Relaxed structures: Fr2Tl3I5

Films of Fr2Tl3I5 with (010) faces were cut to different thicknesses. Each has the bulk's composition, and bare surfaces. Indices refer to the conventional cell of the ordered crystal (C2/m). The in-plane lattice was held at the bulk's, and all atoms relaxed.

Fr2Tl3I5 (C2/m), relaxed in PBEsol:
{"group": "C2/m", "cell": {"a": 18.26, "b": 5.051, "c": 12.952, "beta": 126.08}, "sites": [["Fr", "4i", 0.1668, 0, 0.7659], ["I", "2d", 0, 0.5, 0.5], ["I", "4i", 0.089, 0.5, 0.9173], ["I", "4i", 0.2018, 0, 0.3035], ["Tl", "2a", 0, 0, 0], ["Tl", "4i", 0.116, 0.5, 0.3719]]}

Fr2Tl3I5 (C2/m), relaxed in r2SCAN+D3(BJ)-ATM:
{"group": "C2/m", "cell": {"a": 18.684, "b": 5.045, "c": 13.252, "beta": 126.4}, "sites": [["Fr", "4i", 0.1677, 0, 0.7664], ["I", "2d", 0, 0.5, 0.5], ["I", "4i", 0.09, 0.5, 0.9172], ["I", "4i", 0.2014, 0, 0.3038], ["Tl", "2a", 0, 0, 0], ["Tl", "4i", 0.1148, 0.5, 0.3722]]}

The (010) surface of Fr2Tl3I5 (C2/m), 5.1 Å film, relaxed in HSE06:
20
Lattice="15.3246 -0.0657 0 -2.0172 13.2099 0 0 0 15.5262" pbc="T T F"
Tl 13.065 3.556 6.315
Tl 0.243 9.588 6.315
I 9.73 4.74 6.57
Tl 6.654 6.572 6.553
I 3.578 8.404 6.57
Fr 4.471 1.063 6.817
Fr 8.837 12.081 6.817
I 0.931 2.337 6.87
I 12.377 10.807 6.87
I -1.009 6.605 7.145
I 7.662 -0.033 8.381
I 5.723 4.235 8.656
Fr 2.183 5.509 8.709
Fr 11.124 7.636 8.709
I 7.585 8.909 8.656
Tl 0 0 8.973
I 12.248 1.766 8.956
I 1.059 11.378 8.956
Tl 8.913 2.95 9.211
Tl 4.394 10.194 9.211

The (010) surface of Fr2Tl3I5 (C2/m), 5.1 Å film, relaxed in PBEsol:
20
Lattice="14.9215 0.0002 0 -1.9088 12.809 0 0 0 15.5262" pbc="T T F"
Tl 12.731 3.478 6.296
Tl 0.281 9.331 6.296
Tl 6.506 6.405 6.492
I 9.493 4.614 6.589
I 3.519 8.195 6.589
Fr 4.377 0.994 6.774
Fr 8.636 11.815 6.774
I 0.912 2.281 6.97
I -0.954 6.405 7.019
I 12.101 10.528 6.97
I 7.461 0 8.507
I 5.595 4.123 8.556
I 7.418 8.686 8.556
Fr 2.129 5.411 8.752
Fr 10.883 7.399 8.752
I 11.934 1.791 8.938
I 1.078 11.018 8.938
Tl 0 0 9.035
Tl 8.697 2.927 9.23
Tl 4.316 9.882 9.23

The (010) surface of Fr2Tl3I5 (C2/m), 5.1 Å film, relaxed in r2SCAN:
20
Lattice="15.2764 -0.0057 0 -1.9593 13.1665 0 0 0 15.5262" pbc="T T F"
Tl 13.05 3.571 6.289
Tl 0.267 9.59 6.289
Tl 6.659 6.58 6.455
I 9.718 4.728 6.572
I 3.599 8.433 6.572
Fr 4.478 1.022 6.766
Fr 8.839 12.138 6.766
I 0.936 2.322 6.978
I -0.98 6.583 7.029
I 12.381 10.839 6.978
I 7.638 -0.003 8.498
I 5.723 4.259 8.549
I 7.595 8.902 8.549
Fr 2.18 5.558 8.76
Fr 11.137 7.603 8.76
I 12.217 1.847 8.954
I 1.1 11.314 8.954
Tl 0 0 9.071
Tl 8.885 3.004 9.237
Tl 4.432 10.157 9.237

The (010) surface of Fr2Tl3I5 (C2/m), 5.1 Å film, relaxed in r2SCAN+D3(BJ)-ATM:
20
Lattice="15.1949 0.0331 0 -1.9153 13.1143 0 0 0 15.5262" pbc="T T F"
Tl 13.003 3.57 6.263
Tl 0.276 9.577 6.263
Tl 6.64 6.574 6.4
I 9.685 4.725 6.576
I 3.595 8.423 6.576
Fr 4.479 1.006 6.738
Fr 8.801 12.142 6.738
I 0.957 2.313 7.025
I -0.958 6.557 6.973
I 12.322 10.834 7.025
I 5.682 4.261 8.501
I 7.597 8.887 8.501
I 7.597 0.017 8.553
Fr 2.161 5.568 8.788
Fr 11.119 7.579 8.788
I 12.15 1.882 8.95
I 1.13 11.265 8.95
Tl 0 0 9.126
Tl 8.831 3.037 9.263
Tl 4.448 10.111 9.263

The (010) surface of Fr2Tl3I5 (C2/m), 7.6 Å film, relaxed in HSE06:
30
Lattice="15.3246 -0.0657 0 -2.0172 13.2099 0 0 0 18.0523" pbc="T T F"
Tl 13.27 3.545 6.163
Tl 0.037 9.6 6.163
I 9.76 5.082 6.365
I 3.548 8.063 6.365
I 1.024 2.385 6.594
I -1.009 6.605 6.621
I 12.283 10.759 6.594
Fr 4.563 1.15 6.702
Tl 6.654 6.572 6.736
Fr 8.744 11.994 6.702
Tl 0 0 9.026
I 7.662 -0.033 9.026
I 12.189 1.608 9.026
Tl 9.095 3.248 9.026
I 5.612 4.224 9.026
Fr 1.843 5.488 9.026
Fr 11.465 7.656 9.026
I 7.695 8.92 9.026
Tl 4.213 9.896 9.026
I 1.118 11.536 9.026
Tl 6.654 6.572 11.316
Fr 4.563 1.15 11.35
I -1.009 6.605 11.432
Fr 8.744 11.994 11.35
I 1.024 2.385 11.459
I 12.283 10.759 11.459
I 9.76 5.082 11.687
I 3.548 8.063 11.687
Tl 13.27 3.545 11.89
Tl 0.037 9.6 11.89

The (010) surface of Fr2Tl3I5 (C2/m), 7.6 Å film, relaxed in PBEsol:
30
Lattice="14.9215 0.0002 0 -1.9088 12.809 0 0 0 18.0523" pbc="T T F"
Tl 12.849 3.488 6.221
Tl 0.164 9.321 6.221
I 9.569 4.989 6.431
I 3.444 7.82 6.431
I -0.954 6.405 6.634
I 0.973 2.314 6.668
I 12.04 10.496 6.668
Fr 4.437 1.095 6.75
Tl 6.506 6.405 6.822
Fr 8.576 11.714 6.75
Tl 0 0 9.026
I 7.461 0 9.026
I 11.896 1.67 9.026
Tl 8.852 3.192 9.026
I 5.471 4.112 9.026
Fr 1.789 5.326 9.026
Fr 11.224 7.483 9.026
I 7.541 8.697 9.026
Tl 4.16 9.618 9.026
I 1.116 11.139 9.026
Tl 6.506 6.405 11.23
Fr 4.437 1.095 11.302
Fr 8.576 11.714 11.302
I 0.973 2.314 11.385
I -0.954 6.405 11.419
I 12.04 10.496 11.385
I 9.569 4.989 11.622
I 3.444 7.82 11.622
Tl 12.849 3.488 11.832
Tl 0.164 9.321 11.832

The (010) surface of Fr2Tl3I5 (C2/m), 7.6 Å film, relaxed in r2SCAN:
30
Lattice="15.2764 -0.0057 0 -1.9593 13.1665 0 0 0 18.0523" pbc="T T F"
Tl 13.206 3.595 6.168
Tl 0.112 9.566 6.168
I 9.786 5.125 6.406
I 3.531 8.035 6.406
I 1.005 2.374 6.623
I -0.98 6.583 6.599
I 12.312 10.787 6.623
Fr 4.549 1.129 6.716
Fr 8.768 12.032 6.716
Tl 6.659 6.58 6.768
Tl 0 0 9.026
I 7.638 -0.003 9.026
I 12.181 1.717 9.026
Tl 9.071 3.285 9.026
I 5.608 4.245 9.026
Fr 1.837 5.469 9.026
Fr 11.48 7.692 9.026
I 7.71 8.916 9.026
Tl 4.246 9.876 9.026
I 1.136 11.444 9.026
Fr 4.549 1.129 11.337
Tl 6.659 6.58 11.284
Fr 8.768 12.032 11.337
I 1.005 2.374 11.429
I 12.312 10.787 11.429
I -0.98 6.583 11.454
I 9.786 5.125 11.646
I 3.531 8.035 11.646
Tl 13.206 3.595 11.884
Tl 0.112 9.566 11.884

The (010) surface of Fr2Tl3I5 (C2/m), 7.6 Å film, relaxed in r2SCAN+D3(BJ)-ATM:
30
Lattice="15.1949 0.0331 0 -1.9153 13.1143 0 0 0 18.0523" pbc="T T F"
Tl 13.151 3.605 6.143
Tl 0.129 9.542 6.143
I 9.764 5.123 6.406
I 3.516 8.024 6.406
I 1.036 2.362 6.639
I -0.958 6.557 6.608
I 12.244 10.785 6.639
Fr 4.556 1.122 6.705
Fr 8.723 12.026 6.705
Tl 6.64 6.574 6.754
Tl 0 0 9.026
I 7.597 0.017 9.026
I 12.115 1.73 9.026
Tl 9.033 3.289 9.026
I 5.58 4.229 9.026
Fr 1.846 5.455 9.026
Fr 11.434 7.692 9.026
I 7.699 8.919 9.026
Tl 4.247 9.859 9.026
I 1.164 11.418 9.026
Fr 4.556 1.122 11.348
Tl 6.64 6.574 11.298
Fr 8.723 12.026 11.348
I 1.036 2.362 11.414
I -0.958 6.557 11.444
I 12.244 10.785 11.414
I 9.764 5.123 11.646
I 3.516 8.024 11.646
Tl 13.151 3.605 11.909
Tl 0.129 9.542 11.909

The (010) surface of Fr2Tl3I5 (C2/m), 10.1 Å film, relaxed in HSE06:
40
Lattice="15.3246 -0.0657 0 -2.0172 13.2099 0 0 0 20.5785" pbc="T T F"
Tl 13.107 3.611 6.131
Tl 0.2 9.534 6.131
Fr 4.541 1.36 6.457
Fr 8.766 11.784 6.457
I 9.806 5.023 6.565
I 3.501 8.121 6.565
I 0.912 2.439 6.659
I 12.395 10.705 6.659
Tl 6.654 6.572 6.766
I -1.009 6.605 6.931
I 7.662 -0.033 8.231
I 12.097 1.456 8.675
I 1.21 11.688 8.675
Tl 0 0 8.808
I 5.594 4.214 8.867
I 7.713 8.93 8.867
Tl 8.962 3.083 9.054
Fr 1.873 5.458 9.108
Fr 11.434 7.686 9.108
Tl 4.346 10.062 9.054
Fr 4.78 1.114 11.471
Tl 13.017 3.424 11.524
Tl 0.291 9.721 11.524
Fr 8.527 12.03 11.471
I 1.06 2.358 11.711
I 12.248 10.786 11.711
Tl 6.654 6.572 11.77
I 9.881 5.051 11.903
I 3.427 8.094 11.903
I -1.009 6.605 12.348
I 7.662 -0.033 13.647
Tl 0 0 13.812
I 5.741 4.133 13.92
I 7.566 9.011 13.92
I 12.172 1.484 14.013
I 1.135 11.661 14.013
Fr 2.113 5.212 14.121
Fr 11.195 7.932 14.121
Tl 8.871 2.896 14.447
Tl 4.436 10.248 14.447

The (010) surface of Fr2Tl3I5 (C2/m), 10.1 Å film, relaxed in PBEsol:
40
Lattice="14.9215 0.0002 0 -1.9088 12.809 0 0 0 20.5785" pbc="T T F"
Tl 12.746 3.523 6.217
Tl 0.266 9.286 6.217
Fr 4.439 1.382 6.527
Fr 8.574 11.427 6.527
I 9.591 4.911 6.755
I 3.421 7.898 6.755
I 0.88 2.385 6.856
I -0.954 6.405 6.906
Tl 6.506 6.405 6.854
I 12.133 10.425 6.856
I 7.461 0 8.346
I 11.767 1.432 8.692
I 1.246 11.377 8.692
I 5.459 4.139 8.93
I 7.553 8.67 8.93
Tl 0 0 8.969
Tl 8.729 3.023 9.192
Fr 1.781 5.344 9.204
Fr 11.231 7.466 9.204
Tl 4.284 9.786 9.192
Fr 4.725 1.061 11.374
Tl 12.699 3.382 11.386
Tl 0.313 9.427 11.386
Fr 8.288 11.748 11.374
I 1.047 2.265 11.648
Tl 6.506 6.405 11.609
I 11.966 10.544 11.648
I 9.661 4.973 11.887
I 3.352 7.837 11.887
I -0.954 6.405 12.233
Tl 0 0 13.724
I 7.461 0 13.672
I 5.627 4.02 13.723
I 7.386 8.789 13.723
I 11.837 1.494 13.823
I 1.176 11.315 13.823
Fr 2.068 5.022 14.052
Fr 10.945 7.787 14.052
Tl 8.682 2.882 14.361
Tl 4.331 9.927 14.361

The (010) surface of Fr2Tl3I5 (C2/m), 10.1 Å film, relaxed in r2SCAN:
40
Lattice="15.2764 -0.0057 0 -1.9593 13.1665 0 0 0 20.5785" pbc="T T F"
Tl 13.079 3.643 6.173
Tl 0.238 9.518 6.173
Fr 4.536 1.428 6.428
Fr 8.781 11.732 6.428
I 0.9 2.458 6.802
I 9.8 5.013 6.785
Tl 6.659 6.58 6.782
I 3.517 8.148 6.785
I 12.418 10.703 6.802
I -0.98 6.583 6.94
I 7.638 -0.003 8.236
I 12.045 1.452 8.642
I 1.272 11.709 8.642
Tl 0 0 8.939
I 5.592 4.261 8.876
I 7.725 8.899 8.876
Tl 8.925 3.068 9.225
Fr 1.835 5.474 9.24
Fr 11.482 7.687 9.24
Tl 4.392 10.093 9.225
Fr 4.824 1.107 11.339
Fr 8.493 12.054 11.339
Tl 13.01 3.507 11.354
Tl 0.307 9.654 11.354
Tl 6.659 6.58 11.64
I 1.067 2.319 11.703
I 12.25 10.842 11.703
I 9.89 5.123 11.937
I 3.427 8.038 11.937
I -0.98 6.583 12.342
I 7.638 -0.003 13.638
Tl 0 0 13.796
I 12.135 1.562 13.793
I 5.759 4.123 13.777
I 7.558 9.038 13.777
I 1.182 11.599 13.793
Fr 2.123 5.152 14.151
Fr 11.194 8.009 14.151
Tl 8.856 2.931 14.406
Tl 4.461 10.229 14.406

The (010) surface of Fr2Tl3I5 (C2/m), 10.1 Å film, relaxed in r2SCAN+D3(BJ)-ATM:
40
Lattice="15.1949 0.0331 0 -1.9153 13.1143 0 0 0 20.5785" pbc="T T F"
Tl 13.029 3.662 6.198
Tl 0.25 9.486 6.198
Fr 4.538 1.444 6.399
Fr 8.742 11.703 6.399
Tl 6.64 6.574 6.79
I 0.926 2.451 6.879
I 9.756 4.987 6.922
I 3.524 8.161 6.922
I 12.354 10.697 6.879
I -0.958 6.557 7.045
I 7.597 0.017 8.216
I 11.976 1.436 8.631
I 1.304 11.711 8.631
I 5.581 4.245 8.871
I 7.698 8.902 8.871
Tl 0 0 9.004
Tl 8.879 3.027 9.339
Fr 1.862 5.443 9.3
Fr 11.417 7.704 9.3
Tl 4.401 10.121 9.339
Tl 12.956 3.58 11.24
Tl 0.324 9.567 11.24
Fr 4.777 1.13 11.279
Fr 8.502 12.017 11.279
Tl 6.64 6.574 11.575
I 1.059 2.329 11.708
I 12.221 10.819 11.708
I 9.859 5.17 11.948
I 3.421 7.977 11.948
I -0.958 6.557 12.363
I 7.597 0.017 13.533
I 12.079 1.62 13.657
I 5.714 4.123 13.7
I 7.565 9.024 13.7
I 1.201 11.527 13.657
Tl 0 0 13.788
Fr 2.102 5.129 14.18
Fr 11.178 8.018 14.18
Tl 8.805 2.945 14.38
Tl 4.474 10.202 14.38
